Relaxed crystal structures

NaIn8 (I4/mmm), relaxed in r2SCAN:
{"group": "I4/mmm", "cell": {"a": 9.911, "c": 4.77}, "sites": [["Na", "2a", 0, 0, 0], ["In", "8h", 0.3317, 0.3317, 0], ["In", "8i", 0.3369, 0, 0]]}

CsHg8 (I4/mmm), relaxed in r2SCAN:
{"group": "I4/mmm", "cell": {"a": 10.758, "c": 4.961}, "sites": [["Cs", "2a", 0, 0, 0], ["Hg", "8h", 0.313, 0.313, 0], ["Hg", "8i", 0.3497, 0, 0]]}

CaHg8 (I4/mmm), relaxed in r2SCAN:
{"group": "I4/mmm", "cell": {"a": 9.939, "c": 4.602}, "sites": [["Ca", "2a", 0, 0, 0], ["Hg", "8h", 0.3324, 0.3324, 0], ["Hg", "8i", 0.3358, 0, 0]]}

Hg (Fm-3m), relaxed in r2SCAN:
{"group": "Fm-3m", "cell": {"a": 4.798}, "sites": [["Hg", "4a", 0, 0, 0]]}

CaHg (Pm-3m), relaxed in revTPSS:
{"group": "Pm-3m", "cell": {"a": 3.746}, "sites": [["Ca", "1a", 0, 0, 0], ["Hg", "1b", 0.5, 0.5, 0.5]]}
